Relaxed structures from a DFT study of gaseous Te(NMe2)(OH); name: (dimethylamido)(hydroxo)tellurium

They can include metastable forms and fragments. An ion may have rearranged or come apart. Learned potentials proposed many of the starting structures.

The neutral form of Te(NMe2)(OH) (2 C, 7 H, 1 N, 1 O and 1 Te atoms, singlet), relaxed in ωB97X-D3(BJ):
12
pbc="F F F"
Te 0.029 1.471 -1.468
C -1.023 0.061 0.904
N -0.508 -0.122 -0.445
C 0.303 -1.325 -0.578
H -1.668 0.939 0.941
H -1.613 -0.816 1.193
H -0.219 0.183 1.644
H 1.201 -1.291 0.053
H 0.614 -1.45 -1.615
H -0.29 -2.198 -0.283
O 1.693 1.976 -0.534
H 1.481 2.574 0.189

The cation of Te(NMe2)(OH) (2 C, 7 H, 1 N, 1 O and 1 Te atoms, charge +1, doublet), relaxed in ωB97X-D3(BJ):
12
pbc="F F F"
Te 1.473 0.466 -1.312
C -0.51 0.435 0.979
N -0.024 -0.183 -0.245
C -0.765 -1.328 -0.763
H 0.076 1.32 1.22
H -1.557 0.719 0.842
H -0.442 -0.289 1.796
H -0.764 -2.128 -0.018
H -0.309 -1.706 -1.682
H -1.796 -1.033 -0.975
O 1.922 1.942 -0.2
H 2.697 1.785 0.357

The anion of Te(NMe2)(OH) (2 C, 7 H, 1 N, 1 O and 1 Te atoms, charge -1, doublet), relaxed in ωB97X-D3(BJ):
12
pbc="F F F"
Te 0.467 1.465 -1.093
C -1.135 -0.208 0.979
N -0.472 -0.315 -0.293
C 0.251 -1.554 -0.402
H -1.653 0.751 1.048
H -1.879 -1.015 1.114
H -0.438 -0.275 1.839
H 1.012 -1.685 0.394
H 0.77 -1.598 -1.363
H -0.428 -2.424 -0.334
O 1.912 3.096 -1.253
H 1.593 3.762 -0.637
